Relaxed structures from a DFT study of C at the coincidence interface of Mo(110) with Al-terminated α-Al2O3(0001)

They can include metastable forms and reference structures, such as a clean host or a free molecule. Learned potentials proposed many of the starting structures, and made any amorphous part.

A periodic cell (Al32CMo70O48), relaxed in r2SCAN with the first 27 atoms held:
151
Lattice="6.3667 5.1451 0 -5.4572 7.7176 0 0.1768 0.0924 24.0714" pbc="T T T"
O 5.239 6.445 20.442
O 1.099 3.025 20.467
O 3.167 4.872 20.519
O 0.704 5.77 20.513
O -1.648 6.896 20.548
O 0.429 8.667 20.546
O -2.083 9.647 20.523
O 0.149 11.355 20.457
O -1.373 4.248 20.568
O 2.981 7.551 20.59
O -4.165 8.044 20.561
O 2.474 10.257 20.609
Al -0.515 2.808 21.089
Al 4.003 3.462 21.083
Al -3.272 6.664 21.111
Al 1.34 7.282 21.09
Mo -1.256 5.036 23.339
Mo 3.264 7.663 23.337
Mo 2.335 2.534 23.378
Mo 1.412 5.126 23.393
Mo -4.881 7.73 23.399
Mo 2.358 10.253 23.37
Mo 4.191 5.142 23.454
Mo -2.11 7.685 23.47
Mo -0.348 10.283 23.501
Mo 0.545 7.733 23.584
Mo -0.367 2.527 23.663
Mo 1.313 1.166 1.514
Mo -2.371 3.767 1.492
Mo 0.396 3.78 1.536
Mo 3.09 3.752 1.479
Mo -3.245 6.324 1.473
Mo -0.536 6.311 1.526
Mo 2.202 6.336 1.496
Mo -1.452 8.921 1.539
Mo 1.319 8.904 1.532
Mo 0.4 11.473 1.486
Mo 4.898 6.302 1.566
Mo -0.53 2.482 3.744
Mo 2.202 2.476 3.749
Mo -1.439 5.05 3.735
Mo 1.297 5.049 3.741
Mo 4.021 5.048 3.737
Mo -5.066 7.621 3.744
Mo -2.343 7.621 3.747
Mo -0.529 10.201 3.74
Mo 2.203 10.202 3.74
Mo 0.388 7.622 3.751
Mo 3.109 7.633 3.754
Mo 1.292 1.21 5.946
Mo -2.344 3.784 5.968
Mo 0.392 3.787 5.963
Mo 3.127 3.789 5.976
Mo -3.24 6.346 5.963
Mo -0.51 6.359 5.971
Mo 2.213 6.351 5.97
Mo 4.928 6.352 5.965
Mo -1.428 8.925 5.971
Mo 1.294 8.923 5.979
Mo 0.392 11.484 5.97
Mo -5.096 7.62 8.141
Mo -0.532 2.509 8.161
Mo 2.243 2.52 8.166
Mo -1.406 5.079 8.189
Mo 1.311 5.086 8.199
Mo 4.021 5.056 8.185
Mo 3.11 7.649 8.211
Mo -2.332 7.665 8.168
Mo 0.405 7.663 8.181
Mo -0.514 10.212 8.211
Mo 2.201 10.214 8.209
Mo 1.181 1.191 10.244
Mo -2.333 3.804 10.405
Mo 0.493 3.812 10.387
Mo 2.22 6.34 10.386
Mo -3.146 6.395 10.362
Mo -0.48 6.422 10.403
Mo 4.861 6.383 10.433
Mo -1.405 8.994 10.446
Mo 0.416 11.542 10.401
Mo 3.153 3.757 10.464
Mo 1.324 8.986 10.513
C -4.459 7.345 11.749
Mo -0.511 2.612 12.337
Mo 2.026 1.721 12.444
Mo -1.368 5.08 12.379
Mo 2.376 10.476 12.477
Al 2.959 7.684 12.836
Al 1.677 4.638 13.133
Al 6.143 5.061 13.347
Al -0.958 8.472 13.299
O 2.471 3.205 13.938
O 0.02 4.357 13.945
O 2.302 6.205 13.861
O 4.414 7.62 13.928
O 1.924 8.79 13.872
O 0.43 1.546 13.979
O -0.238 7.015 14.006
O 4.576 4.966 14.053
O -2.322 5.561 14.064
O -2.659 8.316 14.066
O -0.404 9.926 14.118
O 1.592 11.488 14.165
Al 4.046 3.471 14.914
Al 1.277 7.363 14.943
Al -3.237 6.768 15.033
Al -0.569 2.884 15.058
Al 3.771 6.186 15.232
Al -0.829 5.669 15.288
Al 1.001 10.102 15.328
Al 1.936 1.76 15.381
O 3.164 4.667 16.11
O 0.759 5.951 16.14
O 2.748 7.517 16.144
O 0.896 3.041 16.18
O -1.36 4.078 16.165
O 5.295 6.617 16.177
O -1.825 6.916 16.242
O -4.096 7.923 16.18
O 0.494 8.518 16.192
O -1.981 9.832 16.218
O 2.572 10.463 16.232
O -0.005 11.39 16.239
Al 1.616 4.589 17.049
Al 6.138 5.212 17.071
Al -1.115 8.437 17.099
Al 3.421 9.061 17.057
Al -0.446 2.834 17.623
Al 4.095 3.462 17.561
Al -3.186 6.667 17.622
Al 1.362 7.336 17.562
O 0.408 1.42 18.343
O 0.219 4.389 18.343
O 4.751 5.021 18.333
O 2.477 3.375 18.352
O -2.335 5.289 18.418
O 2.224 5.952 18.354
O -0.252 7.21 18.386
O 4.295 7.883 18.378
O -2.523 8.223 18.386
O 2.044 8.86 18.387
O -0.52 9.767 18.374
O 1.568 11.71 18.398
Al 1.91 1.759 19.401
Al -0.79 5.643 19.417
Al 3.759 6.282 19.385
Al 1.002 10.105 19.417
Al 1.652 4.522 19.628
Al 6.163 5.146 19.644
Al -1.102 8.384 19.681
Al 3.472 9.049 19.68

A periodic cell (Al32CMo70O48), relaxed in r2SCAN with the first 27 atoms held:
151
Lattice="6.3667 5.1451 0 -5.4572 7.7176 0 0.1768 0.0924 24.0714" pbc="T T T"
O 5.239 6.445 20.442
O 1.099 3.025 20.467
O 3.167 4.872 20.519
O 0.704 5.77 20.513
O -1.648 6.896 20.548
O 0.429 8.667 20.546
O -2.083 9.647 20.523
O 0.149 11.355 20.457
O -1.373 4.248 20.568
O 2.981 7.551 20.59
O -4.165 8.044 20.561
O 2.474 10.257 20.609
Al -0.515 2.808 21.089
Al 4.003 3.462 21.083
Al -3.272 6.664 21.111
Al 1.34 7.282 21.09
Mo -1.256 5.036 23.339
Mo 3.264 7.663 23.337
Mo 2.335 2.534 23.378
Mo 1.412 5.126 23.393
Mo -4.881 7.73 23.399
Mo 2.358 10.253 23.37
Mo 4.191 5.142 23.454
Mo -2.11 7.685 23.47
Mo -0.348 10.283 23.501
Mo 0.545 7.733 23.584
Mo -0.367 2.527 23.663
Mo 1.3 1.152 1.516
Mo 3.078 3.739 1.482
Mo -2.384 3.754 1.496
Mo 0.384 3.769 1.538
Mo -3.257 6.311 1.474
Mo -0.549 6.299 1.528
Mo 2.19 6.322 1.499
Mo -1.465 8.907 1.539
Mo 1.307 8.89 1.536
Mo 0.387 11.459 1.491
Mo 4.886 6.29 1.565
Mo -0.551 2.463 3.75
Mo -1.461 5.029 3.74
Mo 1.275 5.028 3.745
Mo 4.003 5.024 3.744
Mo -5.087 7.602 3.748
Mo -0.551 10.181 3.744
Mo 2.181 10.18 3.747
Mo 2.18 2.458 3.751
Mo -2.367 7.599 3.753
Mo 0.363 7.603 3.752
Mo 3.09 7.609 3.757
Mo 1.249 1.175 5.962
Mo -2.377 3.741 5.982
Mo 0.356 3.744 5.972
Mo 3.089 3.753 5.982
Mo -3.282 6.319 5.97
Mo -0.547 6.32 5.972
Mo 2.181 6.314 5.969
Mo 4.899 6.311 5.976
Mo -1.477 8.891 5.97
Mo 1.264 8.889 5.975
Mo 0.358 11.452 5.976
Mo -0.572 2.456 8.2
Mo 2.182 2.467 8.191
Mo -1.46 5.027 8.193
Mo 3.981 5.027 8.193
Mo 1.273 5.051 8.187
Mo -5.141 7.599 8.194
Mo -2.405 7.615 8.159
Mo 0.378 7.623 8.151
Mo 3.103 7.598 8.211
Mo -0.559 10.17 8.192
Mo 2.165 10.177 8.209
Mo -0.623 6.452 10.311
Mo 1.179 1.086 10.36
Mo 3.115 3.647 10.44
Mo 0.449 3.752 10.397
Mo -3.292 6.322 10.41
Mo 2.146 6.276 10.406
Mo -1.496 8.911 10.423
Mo 1.247 8.899 10.432
Mo 0.366 11.438 10.446
Mo -2.383 3.787 10.476
Mo 4.871 6.284 10.508
C 0.675 5.531 11.642
Mo 2.09 1.992 12.383
Mo -0.51 2.551 12.376
Mo -1.207 5.127 12.43
Mo 2.08 10.27 12.364
Al 2.996 7.696 12.885
Al 6.076 5.077 13.162
Al 1.64 4.718 13.255
Al -0.939 8.471 13.283
O 2.352 6.24 13.934
O 1.939 8.795 13.937
O 0.461 1.562 13.951
O 2.467 3.285 14.033
O 0.034 4.351 14.049
O -2.252 5.555 14.027
O -0.211 7.039 14.031
O 4.44 7.641 13.967
O -2.634 8.383 13.982
O 1.642 11.568 13.978
O 4.603 4.992 14.079
O -0.363 9.959 14.062
Al 4.084 3.497 14.921
Al -3.213 6.804 14.919
Al 1.288 7.372 14.986
Al -0.546 2.886 15.089
Al 1.954 1.782 15.344
Al -0.823 5.663 15.317
Al 3.796 6.196 15.266
Al 1.031 10.112 15.297
O -4.077 7.926 16.128
O 0.914 3.037 16.207
O -1.351 4.078 16.198
O 3.198 4.679 16.153
O 0.772 5.959 16.165
O 5.314 6.627 16.199
O -1.819 6.937 16.208
O 2.76 7.529 16.18
O 0.505 8.542 16.197
O -1.954 9.841 16.195
O 2.591 10.484 16.17
O 0.031 11.392 16.214
Al 1.63 4.587 17.064
Al 6.168 5.216 17.055
Al -1.106 8.451 17.088
Al 3.422 9.081 17.057
Al -0.444 2.836 17.636
Al 4.106 3.474 17.555
Al -3.178 6.682 17.57
Al 1.373 7.342 17.58
O 0.419 1.418 18.344
O 4.769 5.023 18.329
O 2.488 3.376 18.359
O 0.225 4.392 18.354
O -2.338 5.302 18.401
O 2.229 5.955 18.369
O -0.249 7.216 18.384
O 4.298 7.887 18.393
O -2.517 8.23 18.37
O 2.047 8.876 18.388
O -0.515 9.777 18.371
O 1.583 11.716 18.378
Al 1.915 1.761 19.395
Al -0.791 5.645 19.413
Al 3.764 6.283 19.386
Al 1.005 10.111 19.413
Al 1.653 4.523 19.633
Al 6.169 5.148 19.634
Al -1.102 8.386 19.675
Al 3.473 9.05 19.68

A periodic cell (Al32CMo70O48), relaxed in r2SCAN with the first 27 atoms held:
151
Lattice="6.3667 5.1451 0 -5.4572 7.7176 0 0.1768 0.0924 24.0714" pbc="T T T"
O 5.239 6.445 20.442
O 1.099 3.025 20.467
O 3.167 4.872 20.519
O 0.704 5.77 20.513
O -1.648 6.896 20.548
O 0.429 8.667 20.546
O -2.083 9.647 20.523
O 0.149 11.355 20.457
O -1.373 4.248 20.568
O 2.981 7.551 20.59
O -4.165 8.044 20.561
O 2.474 10.257 20.609
Al -0.515 2.808 21.089
Al 4.003 3.462 21.083
Al -3.272 6.664 21.111
Al 1.34 7.282 21.09
Mo -1.256 5.036 23.339
Mo 3.264 7.663 23.337
Mo 2.335 2.534 23.378
Mo 1.412 5.126 23.393
Mo -4.881 7.73 23.399
Mo 2.358 10.253 23.37
Mo 4.191 5.142 23.454
Mo -2.11 7.685 23.47
Mo -0.348 10.283 23.501
Mo 0.545 7.733 23.584
Mo -0.367 2.527 23.663
Mo 1.315 1.15 1.514
Mo 3.09 3.733 1.483
Mo -2.37 3.751 1.494
Mo 0.396 3.766 1.54
Mo -3.244 6.308 1.474
Mo -0.536 6.297 1.527
Mo 2.203 6.32 1.498
Mo -1.451 8.906 1.541
Mo 1.319 8.887 1.535
Mo 0.4 11.458 1.488
Mo 4.901 6.286 1.566
Mo -0.519 2.452 3.746
Mo -1.435 5.021 3.739
Mo 1.303 5.019 3.742
Mo 4.029 5.017 3.74
Mo -5.056 7.593 3.748
Mo 0.39 7.593 3.75
Mo -0.522 10.172 3.747
Mo 2.208 10.172 3.74
Mo 2.208 2.452 3.751
Mo -2.339 7.593 3.754
Mo 3.117 7.601 3.757
Mo 1.295 1.158 5.971
Mo -2.332 3.733 5.969
Mo 0.399 3.731 5.976
Mo 3.135 3.735 5.985
Mo -3.234 6.31 5.97
Mo -0.508 6.311 5.968
Mo 2.217 6.302 5.964
Mo 4.938 6.292 5.96
Mo -1.432 8.882 5.972
Mo 1.3 8.879 5.981
Mo 0.398 11.443 5.968
Mo -0.519 2.441 8.19
Mo 2.258 2.439 8.216
Mo -1.413 5.028 8.193
Mo 1.32 5.025 8.191
Mo 4.047 5.002 8.182
Mo -5.078 7.592 8.17
Mo -2.333 7.609 8.203
Mo 0.39 7.592 8.158
Mo 3.159 7.565 8.172
Mo -0.507 10.162 8.219
Mo 2.22 10.176 8.184
Mo 1.463 8.736 10.307
Mo 1.2 1.083 10.364
Mo -2.303 3.757 10.421
Mo 0.486 3.751 10.372
Mo 2.248 6.241 10.37
Mo -3.235 6.338 10.387
Mo -0.495 6.328 10.381
Mo 0.39 11.429 10.436
Mo 3.079 3.707 10.475
Mo 4.902 6.284 10.477
Mo -1.322 8.99 10.613
C 0.266 9.757 11.691
Mo 2.1 1.966 12.392
Mo -0.481 2.625 12.371
Mo -1.358 5.042 12.35
Mo 2.158 10.282 12.441
Al 2.963 7.708 12.867
Al 1.683 4.681 13.153
Al 6.045 5.138 13.173
Al -0.931 8.528 13.351
O 0.012 4.388 13.938
O 2.296 6.241 13.87
O 4.413 7.647 13.947
O 0.441 1.59 13.966
O 2.45 3.283 14.046
O -2.381 5.597 13.951
O -0.243 7.045 14.016
O -2.654 8.399 13.996
O 1.9 8.797 13.972
O 1.577 11.594 13.975
O 4.567 5.008 14.077
O -0.429 9.959 14.219
Al -3.268 6.831 14.923
Al 4.048 3.531 14.963
Al 1.261 7.365 14.98
Al -0.567 2.907 15.068
Al -0.855 5.693 15.261
Al 3.775 6.219 15.256
Al 0.987 10.115 15.348
Al 1.933 1.808 15.352
O -1.385 4.116 16.134
O 0.74 5.959 16.138
O -4.107 7.948 16.13
O 0.883 3.067 16.197
O 3.172 4.709 16.152
O 5.295 6.652 16.196
O -1.85 6.946 16.188
O 2.74 7.529 16.166
O 0.487 8.529 16.226
O -2 9.861 16.246
O 2.56 10.5 16.176
O 0.005 11.42 16.248
Al 3.413 9.09 17.044
Al 1.605 4.609 17.057
Al 6.145 5.235 17.063
Al -1.134 8.454 17.093
Al -0.446 2.838 17.631
Al 4.092 3.477 17.58
Al -3.194 6.683 17.573
Al 1.354 7.356 17.579
O 0.412 1.425 18.343
O 0.21 4.398 18.347
O 4.755 5.035 18.339
O 2.471 3.388 18.364
O -2.345 5.305 18.393
O 2.213 5.966 18.365
O -0.264 7.214 18.385
O 4.293 7.898 18.378
O -2.529 8.226 18.375
O 2.043 8.881 18.385
O -0.524 9.778 18.382
O 1.572 11.723 18.384
Al 1.911 1.762 19.399
Al -0.796 5.648 19.411
Al 3.758 6.286 19.387
Al 1.002 10.112 19.416
Al 1.649 4.525 19.633
Al 6.165 5.148 19.64
Al -1.104 8.385 19.678
Al 3.472 9.052 19.676

A periodic cell (Al32CMo70O48), relaxed in r2SCAN with the first 27 atoms held:
151
Lattice="6.3667 5.1451 0 -5.4572 7.7176 0 0.1768 0.0924 24.0714" pbc="T T T"
O 5.239 6.445 20.442
O 1.099 3.025 20.467
O 3.167 4.872 20.519
O 0.704 5.77 20.513
O -1.648 6.896 20.548
O 0.429 8.667 20.546
O -2.083 9.647 20.523
O 0.149 11.355 20.457
O -1.373 4.248 20.568
O 2.981 7.551 20.59
O -4.165 8.044 20.561
O 2.474 10.257 20.609
Al -0.515 2.808 21.089
Al 4.003 3.462 21.083
Al -3.272 6.664 21.111
Al 1.34 7.282 21.09
Mo -1.256 5.036 23.339
Mo 3.264 7.663 23.337
Mo 2.335 2.534 23.378
Mo 1.412 5.126 23.393
Mo -4.881 7.73 23.399
Mo 2.358 10.253 23.37
Mo 4.191 5.142 23.454
Mo -2.11 7.685 23.47
Mo -0.348 10.283 23.501
Mo 0.545 7.733 23.584
Mo -0.367 2.527 23.663
Mo 1.316 1.17 1.51
Mo -2.369 3.77 1.49
Mo 0.397 3.784 1.534
Mo 3.092 3.756 1.476
Mo -3.242 6.329 1.471
Mo -0.535 6.315 1.524
Mo 2.204 6.34 1.494
Mo -1.45 8.925 1.537
Mo 1.321 8.908 1.529
Mo 0.404 11.476 1.484
Mo 4.9 6.305 1.563
Mo -0.522 2.493 3.74
Mo 2.211 2.487 3.743
Mo -1.438 5.059 3.729
Mo 1.302 5.059 3.738
Mo 4.03 5.056 3.731
Mo -5.058 7.629 3.739
Mo -2.336 7.626 3.743
Mo 0.391 7.63 3.747
Mo 3.113 7.642 3.748
Mo -0.521 10.209 3.735
Mo 2.208 10.209 3.738
Mo 1.306 1.216 5.936
Mo 0.392 3.808 5.95
Mo -2.336 3.8 5.966
Mo 3.135 3.798 5.966
Mo -3.228 6.36 5.965
Mo -0.505 6.374 5.969
Mo 2.22 6.366 5.962
Mo 4.936 6.363 5.951
Mo -1.416 8.935 5.967
Mo 1.3 8.936 5.975
Mo 0.405 11.493 5.966
Mo -0.511 2.53 8.136
Mo 2.274 2.557 8.119
Mo -5.084 7.638 8.124
Mo -1.408 5.097 8.202
Mo 1.322 5.118 8.186
Mo 4.046 5.078 8.164
Mo -2.311 7.665 8.179
Mo 0.414 7.68 8.183
Mo 3.115 7.669 8.188
Mo -0.484 10.223 8.213
Mo 2.219 10.227 8.22
Mo 1.304 1.267 10.16
Mo 4.888 6.399 10.341
Mo -2.279 3.791 10.383
Mo 0.506 3.829 10.383
Mo 3.165 3.775 10.434
Mo 2.239 6.33 10.374
Mo -3.179 6.425 10.437
Mo -0.497 6.441 10.415
Mo 0.476 11.591 10.432
Mo -1.412 9.009 10.453
Mo 1.373 8.967 10.499
C 0.119 0.469 11.683
Mo 1.992 1.757 12.445
Mo -0.436 2.535 12.354
Mo -1.361 5.068 12.373
Mo 2.453 10.316 12.429
Al 2.959 7.663 12.854
Al 1.704 4.625 13.108
Al -0.958 8.445 13.282
Al 6.133 5.11 13.518
O 2.495 3.206 13.941
O 0.023 4.289 13.878
O 2.299 6.187 13.875
O 4.434 7.588 13.914
O 1.913 8.761 13.94
O -0.239 6.991 14.009
O -2.67 8.301 14.025
O 1.652 11.482 14.036
O 0.459 1.577 14.126
O 4.548 4.961 14.103
O -2.291 5.528 14.085
O -0.403 9.909 14.104
Al 4.048 3.442 14.928
Al -3.225 6.752 15.004
Al 1.267 7.331 14.958
Al -0.571 2.874 15.075
Al -0.842 5.662 15.297
Al 3.756 6.169 15.276
Al 1.02 10.06 15.282
Al 1.92 1.757 15.393
O 3.166 4.643 16.146
O 0.753 5.923 16.134
O 0.894 3.046 16.212
O -1.363 4.071 16.163
O 5.283 6.609 16.206
O -1.828 6.915 16.238
O 2.744 7.498 16.163
O -4.099 7.895 16.169
O 0.49 8.499 16.198
O -1.985 9.816 16.214
O 2.568 10.456 16.205
O 0.013 11.37 16.215
Al 1.609 4.577 17.065
Al 6.14 5.194 17.078
Al -1.114 8.43 17.1
Al 3.417 9.061 17.057
Al -0.446 2.825 17.636
Al 4.091 3.458 17.56
Al -3.189 6.667 17.609
Al 1.362 7.337 17.573
O 0.411 1.409 18.346
O 4.753 5.01 18.334
O 2.477 3.366 18.363
O 0.213 4.385 18.355
O -2.339 5.288 18.41
O 2.22 5.947 18.359
O -0.253 7.205 18.387
O 4.293 7.882 18.383
O -2.524 8.219 18.383
O 2.043 8.861 18.387
O -0.521 9.765 18.371
O 1.568 11.704 18.394
Al 1.911 1.758 19.403
Al -0.793 5.641 19.419
Al 3.758 6.279 19.388
Al 1.001 10.105 19.417
Al 1.651 4.52 19.634
Al 6.165 5.145 19.646
Al -1.103 8.384 19.682
Al 3.472 9.049 19.682

A periodic cell (Al32CMo70O48), relaxed in r2SCAN with the first 27 atoms held:
151
Lattice="6.3667 5.1451 0 -5.4572 7.7176 0 0.1768 0.0924 24.0714" pbc="T T T"
O 5.239 6.445 20.442
O 1.099 3.025 20.467
O 3.167 4.872 20.519
O 0.704 5.77 20.513
O -1.648 6.896 20.548
O 0.429 8.667 20.546
O -2.083 9.647 20.523
O 0.149 11.355 20.457
O -1.373 4.248 20.568
O 2.981 7.551 20.59
O -4.165 8.044 20.561
O 2.474 10.257 20.609
Al -0.515 2.808 21.089
Al 4.003 3.462 21.083
Al -3.272 6.664 21.111
Al 1.34 7.282 21.09
Mo -1.256 5.036 23.339
Mo 3.264 7.663 23.337
Mo 2.335 2.534 23.378
Mo 1.412 5.126 23.393
Mo -4.881 7.73 23.399
Mo 2.358 10.253 23.37
Mo 4.191 5.142 23.454
Mo -2.11 7.685 23.47
Mo -0.348 10.283 23.501
Mo 0.545 7.733 23.584
Mo -0.367 2.527 23.663
Mo 1.304 1.134 1.513
Mo -2.38 3.734 1.492
Mo 0.388 3.749 1.536
Mo 3.082 3.72 1.478
Mo -3.254 6.292 1.466
Mo -0.546 6.278 1.52
Mo 2.192 6.304 1.494
Mo -1.462 8.888 1.536
Mo 1.311 8.87 1.532
Mo 0.391 11.441 1.485
Mo 4.89 6.27 1.559
Mo -0.54 2.422 3.743
Mo 2.191 2.42 3.742
Mo -1.456 4.993 3.731
Mo 1.283 4.99 3.735
Mo 4.01 4.986 3.731
Mo -5.075 7.562 3.738
Mo -2.352 7.561 3.744
Mo 0.374 7.565 3.743
Mo 3.096 7.571 3.749
Mo -0.537 10.141 3.734
Mo 2.192 10.142 3.736
Mo 1.272 1.112 5.949
Mo -2.371 3.686 5.96
Mo 0.361 3.695 5.953
Mo 3.109 3.695 5.96
Mo -3.27 6.259 5.962
Mo -0.531 6.262 5.965
Mo 2.187 6.26 5.955
Mo 4.916 6.262 5.956
Mo -1.454 8.831 5.96
Mo 1.274 8.825 5.966
Mo 0.377 11.395 5.958
Mo 2.186 2.385 8.146
Mo 4.009 4.973 8.146
Mo -0.567 2.386 8.155
Mo -1.46 4.962 8.169
Mo 1.288 4.976 8.185
Mo -5.116 7.538 8.18
Mo -2.353 7.528 8.166
Mo 0.385 7.532 8.175
Mo 3.084 7.516 8.207
Mo -0.504 10.077 8.171
Mo 2.174 10.096 8.178
Mo 1.253 1.073 10.331
Mo 3.276 3.58 10.26
Mo 0.371 3.694 10.332
Mo -2.441 3.645 10.383
Mo -3.273 6.257 10.354
Mo -0.61 6.27 10.401
Mo -1.469 8.797 10.428
Mo 0.445 11.394 10.409
Mo 2.156 6.111 10.46
Mo 4.917 6.224 10.458
Mo 1.249 8.798 10.489
C 1.949 4.337 11.63
Mo 2.071 2.263 12.342
Mo -0.553 2.504 12.313
Mo -1.502 4.962 12.357
Mo 2.24 10.296 12.406
Al 2.95 7.723 12.89
Al 6.033 5.11 13.187
Al -0.985 8.505 13.303
Al 1.662 4.76 13.5
O 0.417 1.618 13.94
O 4.414 7.675 13.947
O -0.029 4.431 13.978
O -2.298 5.647 14.04
O 2.321 6.319 13.974
O -0.213 7.1 14.043
O -2.688 8.449 13.956
O 1.924 8.857 13.978
O 1.611 11.599 13.959
O 4.553 5.025 14.093
O -0.404 9.99 14.089
O 2.452 3.292 14.157
Al -3.246 6.878 14.915
Al 4.085 3.524 14.97
Al 1.259 7.436 15.016
Al -0.563 2.933 15.057
Al 1.949 1.826 15.344
Al -0.854 5.723 15.271
Al 3.782 6.246 15.297
Al 1.022 10.143 15.289
O 0.753 5.981 16.15
O -4.104 7.975 16.119
O 0.889 3.081 16.201
O -1.372 4.121 16.166
O 3.183 4.725 16.173
O 5.303 6.668 16.2
O -1.839 6.985 16.206
O 2.745 7.566 16.2
O 0.494 8.584 16.224
O -1.967 9.87 16.234
O 2.57 10.529 16.182
O 0.023 11.426 16.223
Al 1.609 4.619 17.074
Al 6.158 5.248 17.06
Al -1.119 8.474 17.098
Al 3.417 9.121 17.054
Al -0.453 2.854 17.621
Al 4.098 3.487 17.578
Al -3.186 6.697 17.568
Al 1.37 7.371 17.596
O 0.412 1.438 18.341
O 4.762 5.039 18.334
O 2.477 3.393 18.365
O 0.215 4.406 18.355
O -2.341 5.318 18.399
O 2.218 5.974 18.375
O -0.255 7.228 18.387
O 4.295 7.905 18.391
O -2.526 8.24 18.378
O 2.046 8.896 18.397
O -0.52 9.792 18.386
O 1.577 11.736 18.38
Al 1.911 1.766 19.395
Al -0.794 5.651 19.411
Al 3.762 6.291 19.387
Al 1.004 10.117 19.416
Al 1.649 4.525 19.637
Al 6.167 5.151 19.637
Al -1.104 8.388 19.68
Al 3.474 9.054 19.679

A periodic cell (Al32CMo70O48), relaxed in r2SCAN with the first 27 atoms held:
151
Lattice="6.3667 5.1451 0 -5.4572 7.7176 0 0.1768 0.0924 24.0714" pbc="T T T"
O 5.239 6.445 20.442
O 1.099 3.025 20.467
O 3.167 4.872 20.519
O 0.704 5.77 20.513
O -1.648 6.896 20.548
O 0.429 8.667 20.546
O -2.083 9.647 20.523
O 0.149 11.355 20.457
O -1.373 4.248 20.568
O 2.981 7.551 20.59
O -4.165 8.044 20.561
O 2.474 10.257 20.609
Al -0.515 2.808 21.089
Al 4.003 3.462 21.083
Al -3.272 6.664 21.111
Al 1.34 7.282 21.09
Mo -1.256 5.036 23.339
Mo 3.264 7.663 23.337
Mo 2.335 2.534 23.378
Mo 1.412 5.126 23.393
Mo -4.881 7.73 23.399
Mo 2.358 10.253 23.37
Mo 4.191 5.142 23.454
Mo -2.11 7.685 23.47
Mo -0.348 10.283 23.501
Mo 0.545 7.733 23.584
Mo -0.367 2.527 23.663
Mo 1.311 1.15 1.515
Mo 3.087 3.736 1.482
Mo -2.373 3.754 1.497
Mo 0.393 3.768 1.539
Mo -3.246 6.309 1.474
Mo -0.537 6.299 1.526
Mo 2.201 6.322 1.496
Mo -1.456 8.906 1.539
Mo 1.317 8.89 1.534
Mo 0.397 11.456 1.491
Mo 4.899 6.288 1.564
Mo -0.526 2.453 3.746
Mo -1.442 5.022 3.741
Mo 1.296 5.021 3.741
Mo 4.022 5.022 3.74
Mo -5.065 7.598 3.748
Mo 0.385 7.596 3.748
Mo -0.528 10.177 3.74
Mo 2.203 10.174 3.745
Mo 2.199 2.454 3.752
Mo -2.345 7.595 3.754
Mo 3.113 7.604 3.751
Mo 1.285 1.164 5.972
Mo -2.34 3.736 5.971
Mo 0.387 3.735 5.973
Mo 3.129 3.739 5.967
Mo -3.25 6.319 5.968
Mo -0.515 6.316 5.963
Mo 2.209 6.308 5.966
Mo 4.928 6.301 5.975
Mo -1.444 8.889 5.973
Mo 1.3 8.892 5.972
Mo 0.388 11.448 5.969
Mo 0.397 7.626 8.143
Mo -0.535 2.447 8.203
Mo 2.225 2.453 8.211
Mo -1.444 5.025 8.185
Mo 1.339 5.006 8.15
Mo 4.028 5.009 8.181
Mo -5.092 7.585 8.202
Mo -2.34 7.604 8.182
Mo 3.124 7.584 8.209
Mo -0.531 10.174 8.204
Mo 2.197 10.171 8.189
Mo -0.321 6.293 10.225
Mo 1.158 1.09 10.368
Mo 0.435 3.772 10.383
Mo 2.26 6.29 10.357
Mo 1.293 8.874 10.39
Mo 0.351 11.413 10.439
Mo 3.085 3.697 10.471
Mo -2.346 3.803 10.466
Mo 4.893 6.286 10.492
Mo -3.249 6.354 10.463
Mo -1.504 8.812 10.476
C -1.622 7.133 11.651
Mo 2.026 2.05 12.398
Mo -0.458 2.615 12.364
Mo -1.461 5.297 12.434
Mo 1.972 10.221 12.358
Al 2.973 7.691 12.854
Al 1.65 4.691 13.145
Al 6.065 5.114 13.154
Al -1.026 8.395 13.352
O -0.023 4.355 13.892
O 2.301 6.231 13.872
O 4.413 7.652 13.937
O 1.919 8.797 13.941
O 0.436 1.593 13.98
O 2.452 3.296 14.045
O -2.699 8.39 14.016
O -0.395 9.925 14.035
O 1.606 11.569 13.972
O 4.585 4.997 14.062
O -0.216 7.018 14.077
O -2.277 5.569 14.157
Al 4.071 3.498 14.909
Al -3.272 6.812 14.961
Al 1.286 7.363 14.986
Al -0.57 2.903 15.062
Al 3.788 6.198 15.246
Al 1.01 10.101 15.293
Al 1.929 1.794 15.354
Al -0.846 5.697 15.35
O 3.19 4.688 16.144
O -4.107 7.941 16.147
O 0.892 3.062 16.192
O -1.357 4.09 16.186
O 0.764 5.951 16.164
O 5.297 6.639 16.188
O -1.845 6.96 16.244
O 2.751 7.526 16.162
O 0.493 8.537 16.199
O -1.968 9.847 16.197
O 2.556 10.49 16.191
O 0.015 11.391 16.2
Al 1.626 4.59 17.061
Al 6.144 5.225 17.055
Al -1.119 8.46 17.099
Al 3.411 9.086 17.053
Al 4.097 3.475 17.549
Al -0.451 2.843 17.625
Al -3.189 6.691 17.594
Al 1.364 7.344 17.583
O 0.409 1.427 18.342
O 4.76 5.024 18.326
O 2.481 3.38 18.353
O 0.219 4.395 18.353
O -2.344 5.303 18.404
O 2.225 5.959 18.367
O -0.255 7.219 18.389
O 4.291 7.892 18.385
O -2.526 8.238 18.384
O 2.042 8.874 18.387
O -0.521 9.781 18.37
O 1.57 11.719 18.384
Al 1.91 1.763 19.398
Al -0.793 5.645 19.415
Al 3.761 6.285 19.385
Al 1.001 10.112 19.414
Al 1.651 4.524 19.632
Al 6.166 5.148 19.636
Al -1.104 8.386 19.681
Al 3.472 9.051 19.679
